Relaxed structures from a DFT study of AlH2(Me-amd) adsorbed on Ru(0001)

They can include metastable forms and reference structures, such as a clean host or a free molecule. Learned potentials proposed many of the starting structures, and made any amorphous part.

A slab (AlC4H11N2Ru64), relaxed in rev-vdW-DF2 with the first 32 atoms held:
82
Lattice="10.8425 0 0 -5.4212 9.3898 0 0 0 25" pbc="T T F"
Ru 0 1.565 6
Ru 2.711 1.565 6
Ru 5.421 1.565 6
Ru 8.132 1.565 6
Ru -1.355 3.912 6
Ru 1.355 3.912 6
Ru 4.066 3.912 6
Ru 6.777 3.912 6
Ru -2.711 6.26 6
Ru 0 6.26 6
Ru 2.711 6.26 6
Ru 5.421 6.26 6
Ru -4.066 8.607 6
Ru -1.355 8.607 6
Ru 1.355 8.607 6
Ru 4.066 8.607 6
Ru 1.355 0.783 8.138
Ru 4.066 0.783 8.138
Ru 6.777 0.783 8.138
Ru 9.487 0.783 8.138
Ru 0 3.13 8.138
Ru 2.711 3.13 8.138
Ru 5.421 3.13 8.138
Ru 8.132 3.13 8.138
Ru -1.355 5.477 8.138
Ru 1.355 5.477 8.138
Ru 4.066 5.477 8.138
Ru 6.777 5.477 8.138
Ru -2.711 7.825 8.138
Ru 0 7.825 8.138
Ru 2.711 7.825 8.138
Ru 5.421 7.825 8.138
Ru -1.34 8.599 10.249
Ru 0.006 1.561 10.275
Ru 2.707 1.562 10.257
Ru 5.438 1.565 10.251
Ru 8.141 1.559 10.278
Ru -1.345 3.908 10.278
Ru 1.367 3.908 10.277
Ru 4.072 3.904 10.262
Ru 6.78 3.911 10.287
Ru -2.702 6.246 10.251
Ru 0.001 6.263 10.272
Ru 2.716 6.257 10.27
Ru 5.431 6.259 10.263
Ru -4.065 8.612 10.257
Ru 1.353 8.604 10.272
Ru 4.076 8.6 10.277
Ru 1.335 0.794 12.334
Ru 6.801 0.78 12.331
Ru 9.499 0.774 12.334
Ru 0.013 3.124 12.334
Ru 2.699 3.143 12.331
Ru 5.435 3.146 12.33
Ru 8.137 3.127 12.335
Ru -1.341 5.458 12.331
Ru 1.352 5.488 12.334
Ru 4.071 5.474 12.331
Ru 6.77 5.458 12.33
Ru 0.041 7.801 12.343
Ru 2.699 7.822 12.334
Ru 5.404 7.828 12.331
Ru 4.095 0.838 12.392
Ru -2.744 7.772 12.392
H 4.303 1.245 14.008
H -2.993 7.39 14.009
Al -1.944 8.948 14.433
H 0.787 7.364 15.607
H 0.783 1.122 15.665
N 2.548 0.1 16.032
N -0.975 8.389 15.993
C 1.378 0.787 16.527
C 0.203 7.706 16.474
C -1.912 8.937 16.778
H 0.735 0.132 17.14
H 1.636 1.682 17.12
H -0.047 6.819 17.082
H 0.852 8.367 17.076
C -1.864 8.918 18.272
H 4.482 0.01 18.623
H -1.844 7.879 18.633
H 2.697 0.043 18.713

A slab (AlC4H11N2Ru64), relaxed in rev-vdW-DF2 with the first 32 atoms held:
82
Lattice="10.8425 0 0 -5.4212 9.3898 0 0 0 25" pbc="T T F"
Ru 0 1.565 6
Ru 2.711 1.565 6
Ru 5.421 1.565 6
Ru 8.132 1.565 6
Ru -1.355 3.912 6
Ru 1.355 3.912 6
Ru 4.066 3.912 6
Ru 6.777 3.912 6
Ru -2.711 6.26 6
Ru 0 6.26 6
Ru 2.711 6.26 6
Ru 5.421 6.26 6
Ru -4.066 8.607 6
Ru -1.355 8.607 6
Ru 1.355 8.607 6
Ru 4.066 8.607 6
Ru 1.355 0.783 8.138
Ru 4.066 0.783 8.138
Ru 6.777 0.783 8.138
Ru 9.487 0.783 8.138
Ru 0 3.13 8.138
Ru 2.711 3.13 8.138
Ru 5.421 3.13 8.138
Ru 8.132 3.13 8.138
Ru -1.355 5.477 8.138
Ru 1.355 5.477 8.138
Ru 4.066 5.477 8.138
Ru 6.777 5.477 8.138
Ru -2.711 7.825 8.138
Ru 0 7.825 8.138
Ru 2.711 7.825 8.138
Ru 5.421 7.825 8.138
Ru -1.34 8.599 10.248
Ru 0.006 1.561 10.276
Ru 2.708 1.561 10.258
Ru 5.438 1.564 10.253
Ru 8.141 1.559 10.277
Ru -1.345 3.907 10.277
Ru 1.367 3.908 10.278
Ru 4.071 3.904 10.263
Ru 6.78 3.911 10.287
Ru -2.702 6.246 10.252
Ru 0.001 6.263 10.27
Ru 2.717 6.256 10.269
Ru 5.431 6.259 10.263
Ru -4.064 8.612 10.257
Ru 1.353 8.605 10.27
Ru 4.076 8.6 10.278
Ru 1.334 0.795 12.333
Ru 6.801 0.779 12.331
Ru 9.499 0.774 12.335
Ru 0.013 3.124 12.335
Ru 2.7 3.142 12.332
Ru 5.435 3.145 12.33
Ru 8.137 3.127 12.335
Ru -1.34 5.458 12.331
Ru 1.352 5.489 12.333
Ru 4.071 5.475 12.331
Ru 6.77 5.457 12.33
Ru 0.044 7.799 12.342
Ru 2.699 7.822 12.333
Ru 5.405 7.829 12.332
Ru 4.094 0.839 12.394
Ru -2.746 7.772 12.393
H 4.252 1.249 14.015
H -3.022 7.425 14.011
Al -1.813 8.871 14.427
H 0.964 7.261 15.457
H 0.948 0.983 15.809
N -0.787 8.267 15.936
N -2.688 9.356 16.078
C 0.406 7.569 16.354
C 1.563 0.601 16.636
C -1.704 8.774 16.771
H 0.175 6.658 16.934
H 1.073 8.207 16.96
H -4.481 9.288 17.217
H 1.82 1.458 17.284
C -1.62 8.679 18.26
H -1.7 7.626 18.571
H -0.643 9.045 18.608
H -2.415 9.252 18.75

A slab (AlC4H11N2Ru64), relaxed in rev-vdW-DF2 with the first 32 atoms held:
82
Lattice="10.8425 0 0 -5.4212 9.3898 0 0 0 25" pbc="T T F"
Ru 0 1.565 6
Ru 2.711 1.565 6
Ru 5.421 1.565 6
Ru 8.132 1.565 6
Ru -1.355 3.912 6
Ru 1.355 3.912 6
Ru 4.066 3.912 6
Ru 6.777 3.912 6
Ru -2.711 6.26 6
Ru 0 6.26 6
Ru 2.711 6.26 6
Ru 5.421 6.26 6
Ru -4.066 8.607 6
Ru -1.355 8.607 6
Ru 1.355 8.607 6
Ru 4.066 8.607 6
Ru 1.355 0.783 8.138
Ru 4.066 0.783 8.138
Ru 6.777 0.783 8.138
Ru 9.487 0.783 8.138
Ru 0 3.13 8.138
Ru 2.711 3.13 8.138
Ru 5.421 3.13 8.138
Ru 8.132 3.13 8.138
Ru -1.355 5.477 8.138
Ru 1.355 5.477 8.138
Ru 4.066 5.477 8.138
Ru 6.777 5.477 8.138
Ru -2.711 7.825 8.138
Ru 0 7.825 8.138
Ru 2.711 7.825 8.138
Ru 5.421 7.825 8.138
Ru -1.354 8.611 10.244
Ru 4.069 8.61 10.232
Ru -0.003 1.564 10.28
Ru 2.715 1.564 10.276
Ru 5.418 1.561 10.261
Ru 8.155 1.559 10.272
Ru -1.348 3.91 10.274
Ru 1.361 3.914 10.28
Ru 4.08 3.913 10.274
Ru 6.786 3.906 10.265
Ru 0.012 6.247 10.256
Ru -2.697 6.258 10.255
Ru 2.705 6.257 10.277
Ru 5.423 6.251 10.265
Ru -4.055 8.607 10.272
Ru 1.381 8.598 10.275
Ru 1.38 0.793 12.324
Ru 4.024 0.797 12.32
Ru 6.767 0.82 12.35
Ru 0.012 3.144 12.336
Ru 2.717 3.138 12.329
Ru 5.418 3.147 12.32
Ru 8.141 3.166 12.319
Ru -1.367 5.458 12.326
Ru 1.366 5.473 12.341
Ru 4.069 5.455 12.328
Ru 6.788 5.47 12.319
Ru -2.714 7.831 12.317
Ru 5.463 7.796 12.299
Ru -0.068 7.804 12.378
Ru 2.786 7.805 12.436
Ru 9.485 0.791 12.499
H -0.566 8.014 13.989
N 3.665 8.924 14.126
N 7.06 0.674 14.475
C 8.488 0.755 14.508
H 5.213 7.506 14.485
Al 1.246 8.129 14.456
H 6.464 2.657 15.025
C 4.684 8.334 15.009
H 5.226 1.392 15.172
C 6.296 1.603 15.316
H 5.432 9.069 15.334
H -0.632 1.697 15.406
H 8.718 2.631 15.53
C 9.13 1.614 15.568
H 4.188 7.877 15.884
H 1.388 7.586 15.952
H 6.546 1.472 16.382
H 8.943 1.2 16.577

A slab (AlC4H11N2Ru64), relaxed in rev-vdW-DF2 with the first 32 atoms held:
82
Lattice="10.8425 0 0 -5.4212 9.3898 0 0 0 25" pbc="T T F"
Ru 0 1.565 6
Ru 2.711 1.565 6
Ru 5.421 1.565 6
Ru 8.132 1.565 6
Ru -1.355 3.912 6
Ru 1.355 3.912 6
Ru 4.066 3.912 6
Ru 6.777 3.912 6
Ru -2.711 6.26 6
Ru 0 6.26 6
Ru 2.711 6.26 6
Ru 5.421 6.26 6
Ru -4.066 8.607 6
Ru -1.355 8.607 6
Ru 1.355 8.607 6
Ru 4.066 8.607 6
Ru 1.355 0.783 8.138
Ru 4.066 0.783 8.138
Ru 6.777 0.783 8.138
Ru 9.487 0.783 8.138
Ru 0 3.13 8.138
Ru 2.711 3.13 8.138
Ru 5.421 3.13 8.138
Ru 8.132 3.13 8.138
Ru -1.355 5.477 8.138
Ru 1.355 5.477 8.138
Ru 4.066 5.477 8.138
Ru 6.777 5.477 8.138
Ru -2.711 7.825 8.138
Ru 0 7.825 8.138
Ru 2.711 7.825 8.138
Ru 5.421 7.825 8.138
Ru 5.436 1.556 10.248
Ru 0.01 1.557 10.277
Ru 2.712 1.569 10.258
Ru 8.13 1.562 10.271
Ru -1.346 3.906 10.277
Ru 1.362 3.909 10.275
Ru 4.062 3.909 10.257
Ru 6.794 3.912 10.251
Ru -2.707 6.258 10.287
Ru 0.01 6.255 10.278
Ru 2.722 6.255 10.277
Ru 5.427 6.252 10.262
Ru -4.056 8.607 10.263
Ru -1.346 8.593 10.252
Ru 1.357 8.611 10.271
Ru 4.072 8.604 10.269
Ru 1.339 0.786 12.332
Ru 6.819 0.758 12.342
Ru 9.476 0.78 12.334
Ru 0.012 3.122 12.334
Ru 2.691 3.142 12.334
Ru 8.157 3.127 12.331
Ru -1.35 5.474 12.335
Ru 1.369 5.471 12.334
Ru 4.055 5.49 12.331
Ru 6.79 5.493 12.33
Ru -2.717 7.805 12.33
Ru 0.015 7.805 12.331
Ru 2.708 7.836 12.334
Ru 5.427 7.822 12.331
Ru 4.033 0.73 12.395
Ru 5.45 3.186 12.391
H 3.788 0.354 14.014
H 5.656 3.598 14.004
Al 4.862 1.891 14.433
H 7.622 0.325 15.522
H 2.189 3.456 15.757
N 5.88 1.352 15.976
N 3.978 2.447 16.048
C 7.097 0.705 16.41
C 2.85 3.169 16.587
C 4.974 1.928 16.776
H 7.78 1.401 16.928
H 3.156 4.095 17.107
H 1.478 9.236 17.075
H 2.26 2.556 17.291
C 5.048 2.006 18.267
H 5.087 3.06 18.584
H 5.927 1.485 18.66
H 4.141 1.569 18.712

A slab (AlC4H11N2Ru64), relaxed in rev-vdW-DF2 with the first 32 atoms held:
82
Lattice="10.8425 0 0 -5.4212 9.3898 0 0 0 25" pbc="T T F"
Ru 0 1.565 6
Ru 2.711 1.565 6
Ru 5.421 1.565 6
Ru 8.132 1.565 6
Ru -1.355 3.912 6
Ru 1.355 3.912 6
Ru 4.066 3.912 6
Ru 6.777 3.912 6
Ru -2.711 6.26 6
Ru 0 6.26 6
Ru 2.711 6.26 6
Ru 5.421 6.26 6
Ru -4.066 8.607 6
Ru -1.355 8.607 6
Ru 1.355 8.607 6
Ru 4.066 8.607 6
Ru 1.355 0.783 8.138
Ru 4.066 0.783 8.138
Ru 6.777 0.783 8.138
Ru 9.487 0.783 8.138
Ru 0 3.13 8.138
Ru 2.711 3.13 8.138
Ru 5.421 3.13 8.138
Ru 8.132 3.13 8.138
Ru -1.355 5.477 8.138
Ru 1.355 5.477 8.138
Ru 4.066 5.477 8.138
Ru 6.777 5.477 8.138
Ru -2.711 7.825 8.138
Ru 0 7.825 8.138
Ru 2.711 7.825 8.138
Ru 5.421 7.825 8.138
Ru 4.069 3.914 10.24
Ru 0.003 1.555 10.258
Ru 2.725 1.563 10.27
Ru 5.424 1.559 10.268
Ru 8.143 1.557 10.26
Ru -1.345 3.909 10.26
Ru 1.368 3.912 10.271
Ru 6.782 3.912 10.274
Ru 5.43 6.25 10.273
Ru -2.704 6.254 10.266
Ru 0.003 6.258 10.275
Ru 2.715 6.251 10.263
Ru -4.062 8.606 10.265
Ru -1.346 8.608 10.27
Ru 1.363 8.6 10.262
Ru 4.077 8.612 10.256
Ru 1.366 0.775 12.328
Ru 4.043 0.781 12.341
Ru 0.044 3.139 12.309
Ru 2.715 3.123 12.329
Ru -1.349 5.498 12.321
Ru 1.361 5.47 12.322
Ru 4.058 5.479 12.343
Ru -2.709 7.827 12.334
Ru -0.018 7.806 12.323
Ru 2.732 7.784 12.307
Ru 5.431 7.835 12.329
Ru 6.793 0.724 12.379
Ru 9.486 0.792 12.419
Ru 5.406 3.123 12.379
Ru 8.184 3.135 12.37
Ru 6.791 5.521 12.351
H 5.399 4.624 13.433
N 7.332 0.688 14.445
C 8.691 1.265 14.425
N 8.383 2.713 14.439
Al 6.443 2.42 14.589
H 2.334 8.006 14.779
H -0.55 3.558 14.91
H -1.96 4.628 15.117
H 0.654 8.531 15.08
C -1.609 3.592 15.238
C 1.706 8.836 15.178
H -0.236 1.274 15.425
H 4.38 9.09 15.421
C 9.63 0.781 15.513
H 5.793 2.746 16.011
H 1.945 8.959 16.249
H -1.655 3.327 16.309
H 9.218 0.989 16.519
